Relaxed structures: C2/m Ni3Sn4(001) on Cmce FeSi2(110)

4 cells of Ni3Sn4(001) on 2 of FeSi2(110), with [010] along [001]; the film is strained by +2.7% and −4.2% in the plane and +1.6% along its normal. The learned potential PET-MAD placed the film on the substrate, for up to three pairs of terminations. DFT then relaxed up to 6 Å on each side of the interface, with the rest of the substrate held and the rest of the film rigid, and the same atoms of each slab alone.

The interface (64 Fe, 36 Ni, 128 Si and 48 Sn atoms), relaxed in r2SCAN+rVV10:
276
Lattice="0 7.7428 0 -12.4596 0 0 0 0 51.2" pbc="T T F"
Si -7.665 2.154 6.606
Si -1.435 2.154 6.606
Si -10.728 3.487 6.643
Si -4.498 3.487 6.643
Si -10.453 7.396 6.804
Si -4.223 7.396 6.804
Si -7.282 5.646 6.932
Si -1.052 5.646 6.932
Fe -11.83 1.52 7.199
Fe -5.6 1.52 7.199
Fe -8.192 0.039 7.324
Fe -1.962 0.039 7.324
Fe -8.718 3.915 7.671
Fe -2.488 3.915 7.671
Fe -11.266 5.393 7.791
Fe -5.036 5.393 7.791
Si -9.626 1.769 7.925
Si -3.396 1.769 7.925
Si -6.441 3.582 8.105
Si -0.211 3.582 8.105
Si -12.427 7.351 8.342
Si -6.198 7.351 8.342
Si -9.178 6.026 8.46
Si -2.948 6.026 8.46
Si -11.589 1.771 9.472
Si -5.359 1.771 9.472
Si -8.327 0.38 9.572
Si -2.097 0.38 9.572
Si -8.123 4.256 9.849
Si -1.893 4.256 9.849
Si -11.155 5.977 9.993
Si -4.925 5.977 9.993
Fe -9.488 2.411 10.17
Fe -3.259 2.411 10.17
Fe -12.078 3.868 10.316
Fe -5.848 3.868 10.316
Fe -6.35 7.742 10.69
Fe -0.121 7.742 10.69
Fe -8.945 6.281 10.834
Fe -2.716 6.281 10.834
Si -7.263 2.113 10.96
Si -1.033 2.113 10.96
Si -10.312 0.374 11.111
Si -4.082 0.374 11.111
Si -10.094 4.253 11.407
Si -3.864 4.253 11.407
Si -6.839 5.629 11.489
Si -0.609 5.629 11.489
Si -9.214 2.114 12.483
Si -2.984 2.114 12.483
Si -12.191 3.487 12.58
Si -5.961 3.487 12.58
Si -11.968 7.358 12.865
Si -5.738 7.358 12.865
Si -8.791 5.629 13.021
Si -2.561 5.629 13.021
Fe -7.109 1.452 13.154
Fe -0.879 1.452 13.154
Fe -9.697 0 13.297
Fe -3.467 0 13.297
Fe -10.21 3.871 13.7
Fe -3.98 3.871 13.7
Fe -6.568 5.323 13.844
Fe -0.338 5.323 13.844
Si -11.116 1.758 13.976
Si -4.886 1.758 13.976
Si -7.939 3.487 14.133
Si -1.709 3.487 14.133
Si -7.715 7.358 14.417
Si -1.486 7.358 14.417
Si -10.693 5.985 14.515
Si -4.463 5.985 14.515
Si -6.838 1.758 15.509
Si -0.608 1.758 15.509
Si -9.815 0.385 15.606
Si -3.585 0.385 15.606
Si -9.592 4.256 15.891
Si -3.362 4.256 15.891
Si -6.415 5.985 16.047
Si -0.185 5.985 16.047
Fe -10.963 2.42 16.18
Fe -4.733 2.42 16.18
Fe -7.321 3.871 16.323
Fe -1.091 3.871 16.323
Fe -7.834 0 16.726
Fe -1.604 0 16.726
Fe -10.421 6.291 16.87
Fe -4.191 6.291 16.87
Si -8.739 2.114 17.002
Si -2.51 2.114 17.002
Si -11.793 0.385 17.159
Si -5.563 0.385 17.159
Si -11.569 4.256 17.443
Si -5.339 4.256 17.443
Si -8.317 5.629 17.541
Si -2.087 5.629 17.541
Si -10.692 2.114 18.535
Si -4.462 2.114 18.535
Si -7.439 3.487 18.632
Si -1.209 3.487 18.632
Si -7.216 7.358 18.917
Si -0.986 7.358 18.917
Si -10.269 5.629 19.073
Si -4.039 5.629 19.073
Fe -8.587 1.452 19.206
Fe -2.357 1.452 19.206
Fe -11.174 0 19.349
Fe -4.944 0 19.349
Fe -11.688 3.871 19.752
Fe -5.458 3.871 19.752
Fe -8.045 5.323 19.896
Fe -1.815 5.323 19.896
Si -6.363 1.758 20.028
Si -0.134 1.758 20.028
Si -9.416 3.487 20.185
Si -3.187 3.487 20.185
Si -9.193 7.358 20.469
Si -2.963 7.358 20.469
Si -12.17 5.985 20.567
Si -5.941 5.985 20.567
Si -8.316 1.758 21.561
Si -2.086 1.758 21.561
Si -11.293 0.385 21.658
Si -5.063 0.385 21.658
Si -11.069 4.256 21.943
Si -4.84 4.256 21.943
Si -7.893 5.985 22.099
Si -1.663 5.985 22.099
Fe -12.441 2.42 22.232
Fe -6.211 2.42 22.232
Fe -8.798 3.871 22.375
Fe -2.568 3.871 22.375
Fe -9.312 0 22.778
Fe -3.082 0 22.778
Fe -11.899 6.291 22.922
Fe -5.669 6.291 22.922
Si -10.217 2.114 23.054
Si -3.987 2.114 23.054
Si -7.04 0.385 23.211
Si -0.811 0.385 23.211
Si -6.817 4.256 23.495
Si -0.587 4.256 23.495
Si -9.794 5.629 23.592
Si -3.565 5.629 23.592
Si -12.174 2.106 24.584
Si -5.941 2.125 24.584
Si -8.916 3.482 24.675
Si -2.69 3.5 24.684
Si -8.693 7.359 24.964
Si -2.47 7.368 24.97
Si -11.743 5.613 25.118
Si -5.515 5.647 25.131
Fe -10.07 1.438 25.26
Fe -3.839 1.476 25.267
Fe -6.42 0.011 25.407
Fe -0.193 7.728 25.395
Fe -6.937 3.882 25.799
Fe -0.707 3.867 25.802
Fe -9.525 5.308 25.944
Fe -3.284 5.351 25.972
Si -1.622 1.748 26.081
Si -7.846 1.756 26.076
Si -10.874 3.457 26.237
Si -4.655 3.52 26.25
Si -10.674 7.325 26.516
Si -4.444 7.392 26.537
Si -7.437 6.007 26.611
Si -1.183 5.981 26.619
Si -9.801 1.681 27.617
Si -3.592 1.806 27.622
Si -0.335 0.346 27.692
Si -6.568 0.418 27.737
Si -6.341 4.227 27.958
Si -0.106 4.15 27.951
Si -9.368 5.953 28.175
Si -3.084 6.029 28.209
Fe -1.461 2.349 28.268
Fe -7.709 2.378 28.255
Fe -10.246 3.773 28.453
Fe -4.014 3.924 28.459
Fe -4.574 0.079 28.839
Fe -10.85 7.648 28.826
Fe -7.226 6.294 28.914
Si -11.732 2.071 29.045
Fe -0.907 6.288 28.995
Si -5.533 2.204 29.129
Si -8.564 0.384 29.302
Si -2.367 0.43 29.277
Si -5.149 5.737 29.308
Si -11.319 5.472 29.449
Si -8.229 4.197 29.483
Si -1.932 4.282 29.571
Ni -0.513 0.819 30.435
Ni -6.759 2.909 30.915
Sn -10.586 3.124 31.267
Ni -0.12 4.919 31.256
Ni -6.019 6.604 31.256
Sn -4.517 0.921 31.357
Sn -4.419 4.442 31.375
Sn -10.915 7.205 31.417
Sn -7.824 0.82 31.894
Sn -1.532 2.745 31.878
Sn -1.706 6.771 31.866
Sn -7.916 5.022 31.983
Ni -10.284 5.074 32.872
Ni -3.953 6.665 32.914
Ni -10.086 1.125 33.022
Ni -3.84 2.739 32.993
Sn -6.351 2.906 33.645
Sn -0.054 0.965 33.847
Sn -0.15 4.832 33.843
Sn -6.273 6.791 33.878
Sn -9.625 3.052 34.522
Sn -3.401 4.768 34.528
Sn -3.409 0.88 34.562
Ni -7.883 1.018 34.607
Ni -1.653 2.861 34.607
Ni -7.841 4.865 34.633
Sn -9.605 6.849 34.557
Ni -1.676 6.776 34.604
Ni -1.263 0.978 36.295
Ni -7.493 2.913 36.295
Ni -1.263 4.849 36.295
Ni -7.493 6.785 36.295
Sn -5.707 0.976 36.374
Sn -11.937 2.912 36.374
Sn -5.707 4.848 36.374
Sn -11.937 6.783 36.374
Sn -9.093 0.972 37.062
Sn -2.863 2.907 37.062
Sn -9.093 4.843 37.062
Sn -2.863 6.779 37.062
Ni -11.462 0.962 37.999
Ni -5.232 2.898 37.999
Ni -11.462 4.834 37.999
Ni -5.232 6.769 37.999
Sn -1.371 0.948 38.939
Sn -7.6 2.884 38.939
Sn -1.371 4.819 38.939
Sn -7.6 6.755 38.939
Sn -4.751 0.944 39.623
Sn -10.981 2.879 39.623
Sn -4.751 4.815 39.623
Sn -10.981 6.751 39.623
Ni -9.197 0.942 39.705
Ni -2.967 2.877 39.705
Ni -9.197 4.813 39.705
Ni -2.967 6.749 39.705
Ni -2.515 0.944 41.358
Ni -8.745 2.879 41.358
Ni -2.515 4.815 41.358
Ni -8.745 6.751 41.358
Sn -7.02 0.945 41.528
Sn -0.79 2.88 41.528
Sn -7.02 4.816 41.528
Sn -0.79 6.752 41.528
Sn -10.351 0.944 42.083
Sn -4.122 2.879 42.083
Sn -10.351 4.815 42.083
Sn -4.122 6.751 42.083
Ni -0.285 0.945 43.12
Ni -6.515 2.881 43.12
Ni -0.285 4.816 43.12
Ni -6.515 6.752 43.12
Sn -2.607 0.944 44.141
Sn -8.837 2.88 44.141
Sn -2.607 4.815 44.141
Sn -8.837 6.751 44.141
Ni -10.489 0.944 44.544
Ni -4.259 2.88 44.544
Ni -10.489 4.816 44.544
Ni -4.259 6.751 44.544
Sn -5.89 0.943 44.67
Sn -12.12 2.879 44.67
Sn -5.89 4.814 44.67
Sn -12.12 6.75 44.67

The strained slab of C2/m Ni3Sn4(001) alone (36 Ni and 48 Sn atoms), relaxed in r2SCAN+rVV10:
84
Lattice="0 7.7428 0 -12.4596 0 0 0 0 26.88" pbc="T T F"
Sn -4.548 0.961 6.768
Sn -10.778 2.896 6.768
Sn -4.549 4.832 6.768
Sn -10.777 6.768 6.768
Ni -12.435 0.96 6.894
Ni -6.205 2.896 6.894
Ni -12.435 4.832 6.894
Ni -6.205 6.768 6.894
Sn -7.875 0.961 7.324
Sn -1.645 2.897 7.323
Sn -7.874 4.832 7.323
Sn -1.645 6.768 7.323
Ni -10.209 0.961 8.331
Ni -3.979 2.897 8.331
Ni -10.208 4.832 8.331
Ni -3.979 6.768 8.331
Sn -0.125 0.962 9.346
Sn -6.355 2.897 9.346
Sn -0.125 4.833 9.346
Sn -6.355 6.769 9.346
Sn -3.439 0.961 9.899
Sn -9.669 2.897 9.899
Sn -3.439 4.832 9.899
Sn -9.669 6.768 9.899
Ni -7.958 0.962 10.063
Ni -1.728 2.897 10.063
Ni -7.958 4.833 10.063
Ni -1.728 6.769 10.063
Ni -1.275 0.966 11.738
Ni -7.505 2.901 11.738
Ni -1.275 4.837 11.738
Ni -7.505 6.773 11.738
Sn -5.718 0.964 11.816
Sn -11.948 2.9 11.816
Sn -5.718 4.835 11.816
Sn -11.948 6.771 11.816
Sn -9.104 0.96 12.504
Sn -2.875 2.895 12.504
Sn -9.104 4.831 12.504
Sn -2.875 6.767 12.504
Ni -11.474 0.95 13.441
Ni -5.244 2.886 13.441
Ni -11.474 4.821 13.441
Ni -5.244 6.757 13.441
Sn -1.382 0.936 14.381
Sn -7.612 2.872 14.381
Sn -1.382 4.807 14.381
Sn -7.612 6.743 14.381
Ni -9.208 0.929 15.147
Sn -4.763 0.931 15.066
Sn -10.992 2.867 15.066
Ni -2.979 2.865 15.147
Ni -9.208 4.801 15.147
Sn -4.763 4.803 15.066
Sn -10.992 6.739 15.066
Ni -2.979 6.737 15.147
Ni -2.527 0.931 16.8
Ni -8.756 2.867 16.8
Ni -2.527 4.803 16.8
Ni -8.756 6.739 16.8
Sn -7.031 0.932 16.97
Sn -0.802 2.868 16.97
Sn -7.031 4.804 16.97
Sn -0.802 6.74 16.97
Sn -10.363 0.931 17.525
Sn -4.133 2.867 17.525
Sn -10.363 4.803 17.525
Sn -4.133 6.739 17.525
Ni -0.297 0.933 18.562
Ni -6.527 2.868 18.562
Ni -0.297 4.804 18.562
Ni -6.527 6.74 18.562
Sn -2.619 0.932 19.584
Sn -8.849 2.868 19.584
Sn -2.619 4.803 19.584
Sn -8.849 6.739 19.584
Ni -10.501 0.932 19.986
Ni -4.271 2.868 19.986
Ni -10.501 4.803 19.986
Ni -4.271 6.739 19.986
Sn -5.901 0.931 20.113
Sn -12.131 2.866 20.113
Sn -5.901 4.802 20.113
Sn -12.131 6.738 20.113
